Relaxed point defects in Sc3Ga5O12 (Ia-3d)

Each is one defect in a periodic cell, named by the atoms that it adds and removes. Nearby atoms may have rearranged, and its site needn't be the most stable one. Unless it was free, the lattice is the bulk crystal's, which may come from another functional.

One interstitial Au atom (AuGa20O48Sc12, charge +3), loosely relaxed in r2SCAN:
81
Lattice="5.975 5.975 -5.975 5.975 5.975 5.975 5.975 -5.975 -5.975" pbc="T T T"
O 11.515 0.814 -10.179
Ga 10.427 -0.013 -8.928
Ga 8.974 2.984 -8.948
O 13.215 2.376 -8.602
O 9.253 1.205 -8.254
Ga 11.896 3.001 -7.448
O 8.266 3.31 -7.162
O 7.818 -0.258 -6.704
O 6.677 -4.148 -6.281
O 11.194 1.806 -6.288
O 12.633 4.183 -6.284
Ga 8.964 -1.472 -5.975
Ga 6.037 0.089 -6.002
Sc 8.945 1.504 -6.012
Ga 8.995 4.474 -5.975
Sc 14.908 4.552 -5.993
Ga 11.922 5.966 -5.957
Ga 11.885 0.051 -5.87
O 6.689 1.885 -5.734
O 7.686 5.649 -5.37
O 13.729 6.325 -5.29
O 10.121 -0.293 -5.212
O 14.21 2.758 -4.852
O 8.243 -2.676 -4.794
O 9.716 3.311 -4.794
Sc 5.98 -2.77 -4.523
Ga 5.913 3.027 -4.547
Sc 11.958 3.03 -4.478
O 6.273 -0.664 -4.181
O 11.647 5.275 -4.176
O 12.234 0.772 -4.135
O 8.663 1.159 -3.755
Au 7.46 6.779 -3.78
O 9.381 7.196 -3.776
O 15.191 4.843 -3.722
O 4.747 2.28 -3.328
O 7.149 3.588 -3.347
O 13.14 8.292 -3.322
Ga 14.871 3.034 -3.058
Ga 9.07 -2.851 -3.005
Sc 4.477 0.025 -2.992
Ga 7.47 0.023 -2.987
Sc 10.45 0.04 -3.021
Ga 9.014 2.893 -3.043
Ga 10.474 5.947 -2.956
Sc 13.437 6.022 -3.023
O 4.832 -2.253 -2.739
O 10.779 2.241 -2.686
O 13.086 3.733 -2.713
O 8.673 -1.134 -2.257
O 2.684 1.208 -2.315
O 9.437 4.703 -2.151
O 6.209 0.686 -1.827
Sc 7.463 4.808 -1.819
O 11.684 6.718 -1.839
O 5.496 5.166 -1.715
Sc 5.712 2.715 -1.535
Ga 11.927 3.011 -1.504
Sc 11.969 8.994 -1.546
O 8.136 2.754 -1.248
O 3.627 3.262 -1.21
O 9.748 8.682 -1.232
O 10.063 0.382 -0.76
O 4.117 -0.243 -0.726
O 7.806 6.297 -0.542
O 11.298 4.219 -0.255
Sc 2.97 1.545 -0.207
Ga 11.821 0.04 -0.13
Ga 8.887 1.586 -0.038
Ga 9.013 7.548 -0.02
O 6.749 4.212 0.218
O 5.221 1.831 0.269
Sc 9.227 4.564 0.29
O 11.15 10.212 0.289
O 10.192 6.344 0.74
O 9.689 2.739 1.154
Ga 6.022 3.027 1.423
O 8.712 4.83 2.31
O 4.853 3.759 2.624
Ga 7.456 5.992 2.98
O 6.249 5.26 4.132

One interstitial Au atom (AuGa20O48Sc12, charge +1), loosely relaxed in r2SCAN:
81
Lattice="5.975 5.975 -5.975 5.975 5.975 5.975 5.975 -5.975 -5.975" pbc="T T T"
Au 10.521 1.53 -10.271
O 11.703 -0.002 -9.988
O 13.116 2.267 -8.77
Ga 10.355 -0.496 -8.557
O 9.255 0.973 -8.074
Ga 11.943 2.961 -7.51
O 8.275 3.248 -7.101
O 7.75 -0.337 -6.582
O 11.283 1.81 -6.262
O 12.666 4.16 -6.315
O 6.703 -4.186 -6.147
Ga 9.056 -1.443 -5.968
Ga 5.968 0.041 -5.966
Sc 8.964 1.472 -5.954
Ga 9.031 4.454 -5.967
Sc 14.893 4.475 -5.998
Ga 5.993 5.878 -5.989
O 6.701 1.822 -5.682
O 7.849 5.667 -5.296
O 13.686 6.294 -5.284
O 10.208 -0.272 -5.203
O 8.417 -2.714 -4.856
O 14.179 2.681 -4.789
O 9.744 3.27 -4.792
Sc 6.349 -2.615 -4.485
Ga 5.965 3.01 -4.501
Sc 11.95 3.004 -4.477
O 11.646 5.257 -4.185
O 6.315 -0.602 -4.126
O 12.272 0.79 -4.101
O 15.133 4.805 -3.813
O 8.714 1.182 -3.705
O 9.266 7.123 -3.684
O 4.787 2.285 -3.294
O 7.179 3.708 -3.339
O 13.123 8.224 -3.193
Sc 10.483 -0.007 -2.989
Sc 4.502 0.076 -2.967
Ga 8.988 2.994 -3.023
Ga 14.888 3.017 -3.014
Ga 10.475 5.951 -2.98
Sc 13.449 5.993 -2.971
Ga 9.024 8.926 -2.966
Ga 7.514 0.071 -2.93
Sc 7.502 5.915 -2.921
O 4.805 -2.229 -2.742
O 10.771 2.265 -2.637
O 13.087 3.716 -2.637
O 8.658 -1.208 -2.314
O 9.284 4.783 -2.242
O 2.696 1.335 -2.107
O 6.296 0.774 -1.782
O 11.651 6.673 -1.797
O 5.915 5.246 -1.662
Sc 6.036 3.022 -1.49
Sc 11.913 8.919 -1.483
Ga 11.939 2.954 -1.422
O 3.873 3.775 -1.447
O 8.184 2.743 -1.274
O 9.663 8.654 -1.172
O 10.073 0.266 -0.778
O 4.179 -0.294 -0.743
O 7.853 6.303 -0.687
Ga 8.795 1.473 -0.178
O 11.23 4.138 -0.195
Sc 8.946 4.553 -0.05
Ga 5.944 0 -0.011
Sc 2.945 1.388 0.093
Ga 6.064 6.004 0.102
Ga 9.006 7.488 0.051
O 5.185 1.903 0.246
O 11.203 10.068 0.196
O 6.79 4.187 0.41
O 10.164 6.272 0.751
O 9.14 2.853 1.134
Ga 6.011 2.968 1.514
O 8.712 4.974 2.438
O 4.832 3.681 2.727
Ga 8.866 3.162 3.066
Ga 7.486 6.126 3.098
O 6.28 5.282 4.168

One interstitial Au atom (AuGa20O48Sc12, charge +2, atomic moments summing to 0.9 μB), loosely relaxed in r2SCAN:
81
Lattice="5.975 5.975 -5.975 5.975 5.975 5.975 5.975 -5.975 -5.975" pbc="T T T"
Au 10.583 1.45 -10.255
O 11.706 -0.114 -9.974
O 13.099 2.254 -8.774
Ga 10.359 -0.615 -8.572
O 9.388 1.034 -8.371
Ga 11.934 2.95 -7.502
O 8.362 3.199 -7.108
O 7.864 -0.194 -6.684
O 11.237 1.802 -6.265
O 12.656 4.151 -6.307
O 6.479 -4.2 -5.997
Ga 9.042 -1.415 -5.987
Ga 6.01 0.075 -6.009
Ga 9.047 4.46 -5.989
Sc 14.886 4.454 -6.003
Ga 6.001 5.795 -5.992
Sc 9.013 1.514 -5.864
O 6.71 1.843 -5.683
O 7.849 5.668 -5.332
O 13.67 6.308 -5.274
O 10.208 -0.284 -5.18
O 8.381 -2.697 -4.896
O 14.143 2.645 -4.772
O 9.758 3.317 -4.762
Ga 5.943 2.981 -4.478
Sc 11.951 3.01 -4.456
Sc 6.339 -2.55 -4.45
O 6.357 -0.546 -4.157
O 11.65 5.275 -4.189
O 12.254 0.782 -4.089
O 15.102 4.763 -3.826
O 8.727 1.208 -3.718
O 9.251 7.126 -3.691
O 4.742 2.255 -3.28
O 7.161 3.685 -3.315
O 13.135 8.253 -3.203
Sc 13.435 6.008 -3.058
Sc 10.489 -0.02 -2.985
Sc 4.547 0.074 -3.006
Ga 8.99 3.01 -3.004
Ga 14.841 2.99 -3
Ga 10.469 5.959 -2.985
Ga 9.003 8.927 -2.975
Ga 7.538 0.097 -2.928
Sc 7.504 5.909 -2.887
O 4.841 -2.22 -2.781
O 10.756 2.246 -2.607
O 13.057 3.727 -2.615
O 8.66 -1.197 -2.319
O 9.285 4.794 -2.231
O 2.554 1.383 -2.004
O 6.314 0.785 -1.785
O 11.658 6.695 -1.823
O 5.905 5.238 -1.635
Sc 6.053 3.017 -1.465
Sc 11.894 8.896 -1.487
Ga 11.923 2.941 -1.401
O 3.862 3.767 -1.45
O 8.197 2.758 -1.251
O 9.629 8.652 -1.177
O 4.183 -0.281 -0.777
O 10.062 0.255 -0.714
O 7.844 6.297 -0.674
Ga 8.784 1.48 -0.161
O 11.288 4.191 -0.2
Ga 5.94 -0.002 -0.027
Sc 8.959 4.566 -0.041
Sc 2.976 1.391 0.111
Ga 6.063 5.998 0.119
Ga 9.001 7.484 0.058
O 5.177 1.902 0.25
O 11.178 10.024 0.199
O 6.808 4.179 0.429
O 10.187 6.28 0.733
O 9.249 2.835 1.143
Ga 5.994 2.974 1.519
O 8.732 5.008 2.431
O 4.809 3.669 2.725
Ga 8.87 3.191 3.041
Ga 7.478 6.124 3.106
O 6.276 5.243 4.162

One interstitial S atom (Ga20O48SSc12, charge -2), loosely relaxed in r2SCAN:
81
Lattice="5.975 5.975 -5.975 5.975 5.975 5.975 5.975 -5.975 -5.975" pbc="T T T"
S 10.411 1.95 -9.743
Ga 10.442 -0.074 -8.904
O 13.149 2.545 -8.802
Ga 11.907 3.092 -7.581
O 8.931 0.208 -7.549
O 8.165 3.186 -7.093
O 11.184 1.833 -6.441
O 7.125 -1.346 -6.328
O 12.718 4.194 -6.317
O 6.78 -4.096 -6.214
Ga 8.998 -1.318 -6.22
Ga 9.237 4.496 -6.248
Ga 11.878 0.095 -6.058
Sc 15.021 4.529 -6.027
Sc 9.025 1.574 -5.836
O 6.764 1.569 -5.609
O 7.98 5.66 -5.533
O 13.838 6.23 -5.287
O 10.088 -0.218 -5.193
O 9.8 3.338 -4.871
O 8.622 -2.622 -4.818
O 14.254 2.722 -4.85
Sc 6.517 -2.699 -4.684
Ga 6.069 2.97 -4.548
Sc 12.007 3.044 -4.528
O 12.261 0.882 -4.287
O 11.677 5.297 -4.205
O 5.925 5.92 -4.203
O 6.155 -0.739 -3.969
O 15.269 4.779 -3.834
O 8.711 1.233 -3.715
O 9.237 7.138 -3.709
O 7.253 3.66 -3.353
O 4.862 2.314 -3.332
Sc 7.509 5.823 -3.076
Sc 13.465 5.869 -3.145
Ga 7.519 0.049 -2.98
Sc 10.515 0.083 -2.978
Ga 3.05 3.032 -3.047
Ga 9.05 3 -2.977
Ga 10.455 5.97 -3.038
O 13.125 7.946 -3.035
Sc 4.466 0.127 -2.839
O 13.119 3.693 -2.794
O 10.853 2.325 -2.675
O 8.811 -1.094 -2.328
O 2.714 1.305 -2.27
O 9.287 4.787 -2.302
O 4.449 -1.866 -1.984
O 6.345 0.796 -1.826
O 5.714 5.209 -1.821
O 11.594 6.503 -1.714
Sc 6.007 3.044 -1.467
Sc 11.923 8.654 -1.49
Ga 11.973 3.152 -1.405
O 8.294 2.66 -1.251
O 3.777 3.324 -1.247
O 9.676 8.645 -1.237
O 7.742 6.354 -0.855
O 4.266 0.053 -0.598
O 10.191 0.343 -0.614
Ga 0.137 -0.062 -0.066
O 10.788 3.87 -0.1
Sc 8.773 4.54 -0.079
Ga 8.913 7.489 -0.068
Ga 6.084 0.099 -0.021
Sc 3.037 1.57 0.017
Ga 9.046 1.613 0.132
Ga 11.761 5.871 0.099
O 11.357 9.968 0.076
O 5.49 1.931 0.312
O 6.553 4.359 0.256
O 10.051 6.306 0.728
O 8.274 2.995 1.114
Ga 6.335 3.003 1.516
O 8.681 4.99 2.383
O 5.046 3.606 2.756
Ga 3.162 3.028 2.942
Ga 7.458 6.21 2.923
Ga 8.798 3.205 3.037
O 6.247 5.519 4.058

One interstitial S atom (Ga20O48SSc12), loosely relaxed in r2SCAN:
81
Lattice="5.975 5.975 -5.975 5.975 5.975 5.975 5.975 -5.975 -5.975" pbc="T T T"
O 11.796 0.172 -10.132
Ga 8.963 -2.961 -8.946
Ga 8.9 3.06 -8.859
Ga 10.38 -0.032 -8.794
O 13.094 2.254 -8.737
O 9.157 1.164 -8.046
Ga 11.923 2.988 -7.511
O 8.231 3.316 -7.087
O 7.738 -0.365 -6.65
O 6.794 -4.178 -6.253
O 11.234 1.826 -6.288
O 12.653 4.144 -6.285
Ga 9.034 -1.467 -5.999
Ga 11.96 0.034 -5.953
Ga 9.052 4.493 -5.971
Sc 14.924 4.476 -6.018
Sc 8.931 1.513 -5.936
O 6.697 1.821 -5.676
O 7.876 5.702 -5.332
O 13.78 6.217 -5.31
O 10.151 -0.256 -5.246
O 8.365 -2.664 -4.793
O 14.232 2.727 -4.791
O 9.73 3.289 -4.783
S 4.632 -4.402 -4.451
Sc 6.315 -2.639 -4.472
Ga 5.984 3.04 -4.494
Sc 11.959 3.005 -4.475
O 12.249 0.781 -4.164
O 11.678 5.269 -4.161
O 6.296 -0.589 -4.147
O 8.701 1.19 -3.699
O 9.259 7.137 -3.694
O 15.176 4.818 -3.63
O 4.819 2.318 -3.286
O 7.182 3.74 -3.304
O 13.084 8.23 -3.188
Sc 4.471 0.034 -2.97
Sc 10.469 -0.021 -3.008
Ga 8.989 2.997 -2.986
Sc 7.515 5.927 -2.957
Ga 10.467 5.967 -2.992
Ga 8.995 8.935 -2.973
Ga 7.495 0.075 -2.938
Sc 13.429 5.965 -2.933
O 4.782 -2.166 -2.699
O 10.782 2.277 -2.661
O 13.1 3.692 -2.665
O 8.603 -1.217 -2.29
O 2.726 1.226 -2.247
O 9.282 4.797 -2.24
O 6.275 0.772 -1.796
O 11.634 6.678 -1.787
O 5.68 5.245 -1.737
Sc 5.982 2.99 -1.485
Sc 11.921 8.935 -1.489
Ga 11.945 2.965 -1.438
O 8.226 2.686 -1.228
O 3.752 3.294 -1.175
O 9.664 8.647 -1.186
O 10.128 0.217 -0.89
O 4.213 -0.26 -0.728
O 7.782 6.3 -0.728
O 11.216 4.133 -0.207
Ga 8.944 1.437 -0.114
Ga 6.001 0.007 -0.001
Sc 3.017 1.485 -0.002
Sc 8.913 4.519 0.011
Ga 11.921 6.01 0.004
Ga 8.954 7.483 0.021
O 11.22 10.097 0.206
O 5.297 1.833 0.313
O 6.721 4.2 0.334
O 10.125 6.277 0.726
O 9.161 2.833 1.183
Ga 6.022 2.999 1.519
O 8.683 4.892 2.344
O 4.805 3.71 2.702
Ga 7.48 6.067 2.992
O 6.297 5.244 4.099
Ga 6.053 5.91 5.869

One interstitial S atom (Ga20O48SSc12, charge +2), loosely relaxed in r2SCAN:
81
Lattice="5.975 5.975 -5.975 5.975 5.975 5.975 5.975 -5.975 -5.975" pbc="T T T"
O 11.556 0.045 -9.975
S 11.113 1.39 -9.185
O 9.568 1.051 -8.777
O 13.162 2.45 -8.77
Ga 10.261 -0.866 -8.558
Ga 11.994 3.029 -7.446
O 8.439 3.158 -7.158
O 7.932 -0.112 -6.842
O 12.691 4.22 -6.255
O 11.235 1.849 -6.23
O 6.521 -4.201 -6.045
Ga 8.954 -1.408 -6.004
Ga 9.005 4.456 -5.993
Sc 14.899 4.487 -6.027
Sc 9.002 1.537 -5.784
O 6.743 1.848 -5.689
O 7.766 5.625 -5.282
O 13.692 6.384 -5.252
O 10.156 -0.273 -5.22
O 8.298 -2.677 -4.92
O 14.099 2.577 -4.829
O 9.715 3.335 -4.727
Sc 6.005 -2.64 -4.524
Ga 5.957 2.951 -4.471
Sc 11.926 2.991 -4.454
O 6.319 -0.584 -4.208
O 11.649 5.303 -4.169
O 12.211 0.737 -4.109
O 15.047 4.693 -3.856
O 8.685 1.198 -3.7
O 9.196 7.119 -3.7
O 4.726 2.263 -3.297
O 7.154 3.656 -3.27
O 13.195 8.279 -3.246
Ga 14.785 2.888 -3.064
Sc 13.381 6.014 -3.148
Ga 7.488 0.039 -2.952
Sc 10.456 -0.005 -2.978
Sc 4.499 0.109 -2.978
Ga 10.44 5.986 -2.983
Ga 8.988 2.972 -2.943
Sc 7.51 5.8 -2.883
O 4.821 -2.131 -2.665
O 13.048 3.666 -2.676
O 10.752 2.205 -2.617
O 8.703 -1.143 -2.302
O 9.276 4.785 -2.235
O 2.583 1.274 -2.083
O 11.653 6.761 -1.864
O 6.267 0.755 -1.81
O 5.824 5.138 -1.661
Sc 11.904 8.947 -1.487
Sc 6.11 2.947 -1.409
Ga 11.945 2.91 -1.434
O 3.756 3.655 -1.427
O 8.243 2.69 -1.171
O 9.653 8.699 -1.199
O 7.786 6.297 -0.756
O 4.144 -0.245 -0.698
O 10.099 0.271 -0.622
O 11.334 4.258 -0.354
Ga 12.001 6.067 -0.082
Ga 5.94 0.043 -0.013
Sc 8.977 4.553 -0.017
Ga 8.981 7.476 -0.037
Ga 11.915 11.857 -0.014
Sc 2.865 1.409 0.122
Ga 8.979 1.548 0.062
Ga 6.023 6.001 0.079
O 5.193 1.905 0.265
O 11.213 10.056 0.258
O 6.808 4.182 0.401
O 10.175 6.293 0.662
O 9.619 2.903 1.133
Ga 6.006 2.986 1.515
O 8.713 4.991 2.328
O 4.814 3.687 2.7
Ga 3.02 3.006 2.942
Ga 8.924 3.202 2.945
Ga 7.44 6.054 3.056
O 6.268 5.219 4.177

One interstitial S atom (Ga20O48SSc12, charge +4), loosely relaxed in r2SCAN:
81
Lattice="5.975 5.975 -5.975 5.975 5.975 5.975 5.975 -5.975 -5.975" pbc="T T T"
O 11.195 0.296 -10.285
S 10.769 1.684 -9.985
O 9.961 1.458 -8.699
O 13.083 2.238 -8.733
Ga 10.034 -0.539 -8.296
Ga 11.884 2.994 -7.508
O 8.492 -0.028 -7.163
O 8.316 3.202 -7.053
O 11.158 1.836 -6.26
O 12.604 4.142 -6.287
O 6.639 -4.165 -6.118
Ga 9.063 -1.408 -5.97
Sc 14.89 4.418 -6.013
Ga 11.955 0.056 -5.915
Ga 8.941 4.488 -5.896
Sc 8.998 1.549 -5.693
O 6.743 1.752 -5.668
O 13.676 6.22 -5.354
O 7.723 5.682 -5.198
O 10.162 -0.266 -5.098
O 8.41 -2.671 -4.871
O 14.147 2.708 -4.798
O 9.692 3.339 -4.705
Sc 6.395 -2.568 -4.481
Ga 5.993 2.976 -4.485
Sc 11.92 2.996 -4.463
O 6.474 -0.563 -4.294
O 11.605 5.26 -4.174
O 12.246 0.798 -4.143
O 15.087 4.82 -3.754
O 9.237 7.129 -3.694
O 8.706 1.221 -3.6
O 4.771 2.289 -3.304
O 7.143 3.714 -3.257
O 13.253 8.21 -3.283
Sc 13.329 5.916 -3.187
Sc 10.498 -0.033 -2.972
Sc 4.471 0.128 -2.96
Ga 14.86 2.977 -3.024
Ga 10.443 5.975 -2.954
Ga 7.505 0.042 -2.928
Ga 8.986 3.029 -2.922
Sc 7.482 5.903 -2.914
Ga 9.028 8.91 -2.946
Ga 2.889 -2.733 -2.836
O 4.82 -2.061 -2.77
O 10.76 2.271 -2.614
O 13.089 3.724 -2.609
O 8.624 -1.248 -2.298
O 2.692 1.238 -2.203
O 9.235 4.835 -2.198
O 6.24 0.74 -1.825
O 5.757 5.393 -1.789
O 11.722 6.633 -1.804
Sc 5.975 2.98 -1.488
Sc 11.953 8.915 -1.481
Ga 11.918 2.974 -1.412
O 3.858 3.599 -1.355
O 9.684 8.615 -1.157
O 8.213 2.763 -1.135
O 10.119 0.192 -0.825
O 4.087 -0.279 -0.703
O 7.785 6.27 -0.681
Ga 8.818 1.325 -0.286
O 11.247 4.202 -0.199
Ga 5.891 -0.03 -0.041
Sc 8.837 4.558 -0.021
Ga 11.772 6.082 0.012
Ga 8.922 7.489 0.041
Sc 2.938 1.417 0.094
O 11.284 10.061 0.208
O 5.202 1.839 0.271
O 6.671 4.185 0.315
O 10.084 6.303 0.799
O 9.638 2.297 1.101
Ga 6.013 2.95 1.502
O 8.632 4.829 2.204
O 4.858 3.625 2.753
Ga 7.489 6.063 2.965
O 6.355 5.22 4.111
Ga 5.999 5.883 5.843

One interstitial S atom (Ga20O48SSc12, charge -1, atomic moments summing to 0.8 μB), loosely relaxed in r2SCAN:
81
Lattice="5.975 5.975 -5.975 5.975 5.975 5.975 5.975 -5.975 -5.975" pbc="T T T"
O 11.835 0.151 -10.158
S 10.436 1.85 -9.907
Ga 10.38 -0.106 -8.804
O 13.126 2.511 -8.809
Ga 11.908 3.07 -7.572
O 8.923 0.223 -7.543
O 8.165 3.205 -7.082
O 11.169 1.8 -6.461
O 7.142 -1.334 -6.329
O 12.693 4.178 -6.314
O 6.784 -4.094 -6.235
Ga 9.001 -1.332 -6.196
Ga 9.181 4.502 -6.195
Ga 11.896 0.077 -6.033
Sc 15.018 4.516 -6.026
Sc 9.033 1.569 -5.821
O 6.771 1.583 -5.615
O 7.932 5.667 -5.455
O 13.827 6.219 -5.301
O 10.098 -0.233 -5.187
O 9.797 3.334 -4.866
O 8.621 -2.644 -4.817
O 14.252 2.725 -4.846
Sc 6.525 -2.684 -4.694
Ga 6.073 2.952 -4.54
Sc 12.005 3.041 -4.516
O 12.254 0.881 -4.279
O 11.668 5.299 -4.203
O 6.157 -0.731 -3.983
O 15.274 4.779 -3.827
O 8.705 1.236 -3.707
O 9.236 7.138 -3.689
O 7.239 3.712 -3.367
O 4.863 2.298 -3.329
Sc 13.449 5.872 -3.156
Ga 7.512 0.046 -2.981
Sc 10.511 0.066 -2.971
Ga 3.049 3.027 -3.045
Ga 9.04 3.014 -2.984
Sc 7.519 5.871 -3.035
Ga 10.462 5.978 -3.023
O 13.162 7.984 -3.037
Sc 4.462 0.118 -2.867
O 13.122 3.706 -2.798
O 10.844 2.336 -2.675
O 8.792 -1.112 -2.336
O 2.714 1.306 -2.261
O 9.278 4.801 -2.294
O 4.444 -1.939 -2.074
O 6.331 0.781 -1.822
O 5.733 5.208 -1.813
O 11.619 6.532 -1.727
Sc 6.011 3.024 -1.47
Sc 11.934 8.704 -1.485
Ga 11.977 3.158 -1.418
O 8.263 2.67 -1.26
O 3.789 3.333 -1.248
O 9.691 8.663 -1.222
O 7.748 6.362 -0.849
O 10.185 0.32 -0.673
O 4.239 0.001 -0.618
Ga 0.122 -0.044 -0.08
O 10.81 3.894 -0.117
Sc 8.815 4.556 -0.078
Ga 8.924 7.497 -0.061
Ga 6.064 0.075 -0.024
Sc 3.03 1.566 0.01
Ga 9.02 1.574 0.054
Ga 11.777 5.886 0.083
O 11.365 10.011 0.126
O 5.492 1.913 0.316
O 6.614 4.33 0.273
O 10.062 6.307 0.72
O 8.404 2.971 1.136
Ga 6.341 2.988 1.524
O 8.669 5 2.372
O 5.043 3.601 2.751
Ga 3.161 3.023 2.948
Ga 7.454 6.215 2.931
Ga 8.82 3.227 3.055
O 6.262 5.483 4.063

One interstitial S atom (Ga20O48SSc12, charge +1, atomic moments summing to 0.8 μB), loosely relaxed in r2SCAN:
81
Lattice="5.975 5.975 -5.975 5.975 5.975 5.975 5.975 -5.975 -5.975" pbc="T T T"
S 10.671 1.401 -10.246
O 11.649 0.114 -10.007
O 13.112 2.244 -8.741
Ga 10.284 -0.513 -8.495
O 9.292 1.04 -8.132
Ga 11.941 2.965 -7.496
O 8.286 3.246 -7.125
O 7.791 -0.278 -6.599
O 12.667 4.166 -6.301
O 6.653 -4.216 -6.153
O 11.262 1.823 -6.247
Ga 5.99 0.043 -5.978
Ga 9.01 4.452 -5.966
Sc 14.886 4.481 -6.008
Ga 9.024 -1.446 -5.945
Sc 8.971 1.488 -5.942
O 6.7 1.834 -5.678
O 7.804 5.648 -5.282
O 13.692 6.302 -5.282
O 10.204 -0.279 -5.2
O 8.349 -2.72 -4.859
O 14.178 2.675 -4.795
O 9.72 3.285 -4.771
Sc 6.229 -2.665 -4.457
Ga 5.959 3.003 -4.483
Sc 11.944 3.002 -4.472
O 11.651 5.273 -4.18
O 6.313 -0.614 -4.133
O 12.269 0.785 -4.113
O 15.138 4.794 -3.806
O 8.702 1.18 -3.711
O 9.259 7.116 -3.69
O 4.771 2.28 -3.287
O 7.16 3.706 -3.299
O 13.132 8.235 -3.23
Sc 13.436 6.01 -3.056
Sc 10.471 -0.009 -2.999
Sc 4.504 0.061 -2.982
Ga 8.985 2.975 -2.984
Ga 14.88 3.007 -3.016
Ga 10.47 5.949 -2.97
Ga 9.001 8.925 -2.971
Ga 2.941 -2.846 -2.939
Ga 7.506 0.065 -2.926
Sc 7.519 5.921 -2.9
O 4.814 -2.193 -2.708
O 10.782 2.262 -2.65
O 13.09 3.725 -2.647
O 8.647 -1.211 -2.308
O 9.274 4.782 -2.234
O 2.664 1.34 -2.087
O 6.271 0.765 -1.792
O 11.663 6.687 -1.81
O 5.891 5.287 -1.696
Sc 6.065 3.003 -1.472
Sc 11.927 8.912 -1.492
Ga 11.953 2.953 -1.434
O 3.859 3.782 -1.43
O 8.219 2.68 -1.227
O 9.667 8.659 -1.176
O 10.1 0.259 -0.795
O 4.157 -0.281 -0.713
O 7.843 6.3 -0.683
O 11.266 4.161 -0.232
Ga 11.97 11.833 -0.095
Ga 5.943 0.011 -0.017
Ga 8.918 1.488 -0.031
Sc 8.953 4.544 -0.024
Ga 9.008 7.486 0.043
Sc 2.927 1.386 0.1
Ga 6.056 6.01 0.09
O 5.172 1.901 0.245
O 11.218 10.081 0.215
O 6.768 4.179 0.372
O 10.176 6.277 0.74
O 9.274 2.905 1.154
Ga 5.995 2.977 1.503
O 8.715 4.973 2.421
O 4.81 3.675 2.713
Ga 7.494 6.122 3.072
O 6.291 5.24 4.121

One interstitial S atom (Ga20O48SSc12, charge +3, atomic moments summing to 0.8 μB), loosely relaxed in r2SCAN:
81
Lattice="5.975 5.975 -5.975 5.975 5.975 5.975 5.975 -5.975 -5.975" pbc="T T T"
O 11.51 0.058 -9.996
S 11.006 1.363 -9.405
O 9.647 1.06 -8.73
O 13.135 2.286 -8.713
Ga 10.191 -0.919 -8.412
Ga 11.975 3.036 -7.465
O 8.435 3.171 -7.171
O 7.98 -0.114 -6.865
O 11.205 1.824 -6.301
O 12.675 4.203 -6.259
O 6.527 -4.191 -6.049
Ga 8.999 4.464 -5.996
Sc 14.905 4.476 -6.017
Ga 8.937 -1.403 -5.934
Sc 9.005 1.544 -5.781
O 6.754 1.857 -5.679
O 7.763 5.639 -5.285
O 13.707 6.339 -5.262
O 10.156 -0.273 -5.182
O 8.258 -2.667 -4.852
O 14.12 2.607 -4.832
O 9.713 3.332 -4.739
Sc 6.079 -2.586 -4.528
Ga 5.965 2.982 -4.466
Sc 11.924 2.994 -4.465
O 6.36 -0.569 -4.22
O 11.648 5.289 -4.169
O 12.212 0.772 -4.127
O 15.063 4.712 -3.792
O 8.685 1.207 -3.689
O 9.218 7.121 -3.711
O 4.74 2.306 -3.269
O 7.156 3.696 -3.261
O 13.208 8.263 -3.263
Ga 14.773 2.885 -3.06
Sc 13.361 5.982 -3.146
Sc 10.453 -0.009 -2.981
Sc 4.499 0.13 -2.991
Ga 10.45 5.987 -2.982
Ga 8.982 8.951 -2.994
Ga 7.499 0.05 -2.934
Ga 8.988 2.99 -2.95
Sc 7.545 5.845 -2.876
O 4.846 -2.137 -2.722
O 13.039 3.66 -2.675
O 10.743 2.214 -2.619
O 8.673 -1.172 -2.282
O 9.282 4.798 -2.226
O 2.611 1.262 -2.103
O 11.668 6.755 -1.863
O 6.264 0.766 -1.811
O 5.807 5.23 -1.686
Sc 11.913 8.943 -1.495
Sc 6.112 2.944 -1.41
Ga 11.926 2.917 -1.431
O 3.737 3.598 -1.329
O 8.235 2.704 -1.175
O 9.661 8.679 -1.19
O 4.146 -0.251 -0.713
O 7.805 6.268 -0.718
O 10.112 0.268 -0.638
O 11.339 4.264 -0.326
Ga 12.001 6.089 -0.082
Ga 11.948 11.852 -0.081
Ga 5.935 0.029 -0.016
Ga 8.957 1.529 0.02
Sc 8.97 4.552 -0.009
Ga 8.986 7.47 -0.018
Sc 2.9 1.417 0.112
Ga 6.018 6.004 0.083
O 11.228 10.07 0.242
O 5.194 1.878 0.273
O 6.775 4.174 0.38
O 10.201 6.315 0.695
O 9.592 2.852 1.141
Ga 5.995 2.979 1.515
O 8.704 4.998 2.284
O 4.803 3.67 2.708
Ga 8.901 3.25 2.941
Ga 7.448 6.075 3.023
O 6.283 5.218 4.132
